Relaxed crystal structures

MgFeAs (P-62m), relaxed in r2SCAN:
{"group": "P-62m", "cell": {"a": 6.432, "c": 3.975}, "sites": [["Fe", "3f", 0.2252, 0, 0], ["Mg", "3g", 0.572, 0, 0.5], ["As", "2c", "1/3", "2/3", 0], ["As", "1b", 0, 0, 0.5]]}

MnFe3SbAs (P4mm), relaxed in r2SCAN:
{"group": "P4mm", "cell": {"a": 3.858, "c": 6.298}, "sites": [["Fe", "2c", 0.5, 0, 0], ["Fe", "1a", 0, 0, 0.2642], ["Sb", "1a", 0, 0, 0.7019], ["As", "1b", 0.5, 0.5, 0.2601], ["Mn", "1b", 0.5, 0.5, 0.6611]]}

Mn3Fe5As4 (P4mm), relaxed in r2SCAN:
{"group": "P4mm", "cell": {"a": 3.685, "c": 12.756}, "sites": [["Fe", "2c", 0.5, 0, 0], ["Fe", "1a", 0, 0, 0.1528], ["As", "1b", 0.5, 0.5, 0.1342], ["Mn", "1b", 0.5, 0.5, 0.328], ["As", "1a", 0, 0, 0.3576], ["Fe", "2c", 0.5, 0, 0.496], ["Mn", "1a", 0, 0, 0.6663], ["As", "1b", 0.5, 0.5, 0.6295], ["Mn", "1b", 0.5, 0.5, 0.825], ["As", "1a", 0, 0, 0.8636]]}

Mn2Fe5As4 (P4mm), relaxed in r2SCAN:
{"group": "P4mm", "cell": {"a": 5.156, "c": 6.317}, "sites": [["Fe", "4d", 0.2473, 0.2473, 0], ["Fe", "1a", 0, 0, 0.2971], ["As", "1a", 0, 0, 0.713], ["As", "1b", 0.5, 0.5, 0.7232], ["As", "2c", 0.5, 0, 0.2627], ["Mn", "2c", 0.5, 0, 0.6562]]}

MgMnFe2As2 (P4mm), relaxed in r2SCAN:
{"group": "P4mm", "cell": {"a": 3.785, "c": 6.427}, "sites": [["Fe", "2c", 0.5, 0, 0], ["Mg", "1a", 0, 0, 0.3337], ["As", "1a", 0, 0, 0.7393], ["As", "1b", 0.5, 0.5, 0.2616], ["Mn", "1b", 0.5, 0.5, 0.6662]]}

Mg3Mn4Fe9As8 (P4mm), relaxed in r2SCAN:
{"group": "P4mm", "cell": {"a": 7.533, "c": 6.407}, "sites": [["Fe", "4e", 0.2431, 0, 0], ["Fe", "4f", 0.249, 0.5, 0.0047], ["Fe", "1a", 0, 0, 0.2746], ["Mg", "1b", 0.5, 0.5, 0.3383], ["Mg", "2c", 0.5, 0, 0.3383], ["As", "1a", 0, 0, 0.7142], ["As", "1b", 0.5, 0.5, 0.7436], ["As", "2c", 0.5, 0, 0.7443], ["As", "4d", 0.2478, 0.2478, 0.267], ["Mn", "4d", 0.2488, 0.2488, 0.6676]]}

Mg3Mn3Fe10As8 (P4mm), relaxed in r2SCAN:
{"group": "P4mm", "cell": {"a": 5.333, "c": 12.801}, "sites": [["Fe", "4d", 0.2386, 0.2386, 0], ["Fe", "1a", 0, 0, 0.141], ["Mn", "1b", 0.5, 0.5, 0.167], ["As", "2c", 0.5, 0, 0.1308], ["Mg", "2c", 0.5, 0, 0.3322], ["As", "1a", 0, 0, 0.3603], ["As", "1b", 0.5, 0.5, 0.3742], ["Fe", "4d", 0.2427, 0.2427, 0.5036], ["Fe", "1a", 0, 0, 0.6434], ["Mg", "1b", 0.5, 0.5, 0.6731], ["As", "2c", 0.5, 0, 0.6376], ["Mn", "2c", 0.5, 0, 0.8354], ["As", "1a", 0, 0, 0.8565], ["As", "1b", 0.5, 0.5, 0.8766]]}

Mg2Mn2Fe6As5 (P4), relaxed in r2SCAN:
{"group": "P4", "cell": {"a": 8.458, "c": 6.395}, "sites": [["Fe", "4d", 0.1947, 0.9051, -0.0025], ["Fe", "4d", 0.4009, 0.3034, 0], ["Fe", "2c", 0, 0.5, 0.0017], ["Fe", "1a", 0, 0, 0.2748], ["Fe", "1b", 0.5, 0.5, 0.7301], ["Mg", "4d", 0.4001, 0.8007, 0.3363], ["Mn", "4d", 0.2974, 0.1009, 0.6633], ["As", "1b", 0.5, 0.5, 0.2809], ["As", "4d", 0.2982, 0.1014, 0.2624], ["As", "1a", 0, 0, 0.711], ["As", "4d", 0.3982, 0.8054, 0.7399]]}

Sc3Mn3Fe10As8 (P4mm), relaxed in r2SCAN:
{"group": "P4mm", "cell": {"a": 5.226, "c": 13.226}, "sites": [["Fe", "4d", 0.2466, 0.2466, 0], ["Fe", "1a", 0, 0, 0.1619], ["Mn", "1b", 0.5, 0.5, 0.1682], ["As", "2c", 0.5, 0, 0.1282], ["Sc", "2c", 0.5, 0, 0.3247], ["As", "1a", 0, 0, 0.3717], ["As", "1b", 0.5, 0.5, 0.3719], ["Fe", "4d", 0.2495, 0.2495, 0.5056], ["Fe", "1a", 0, 0, 0.6625], ["Sc", "1b", 0.5, 0.5, 0.6781], ["As", "2c", 0.5, 0, 0.6368], ["Mn", "2c", 0.5, 0, 0.8329], ["As", "1a", 0, 0, 0.8644], ["As", "1b", 0.5, 0.5, 0.8737]]}
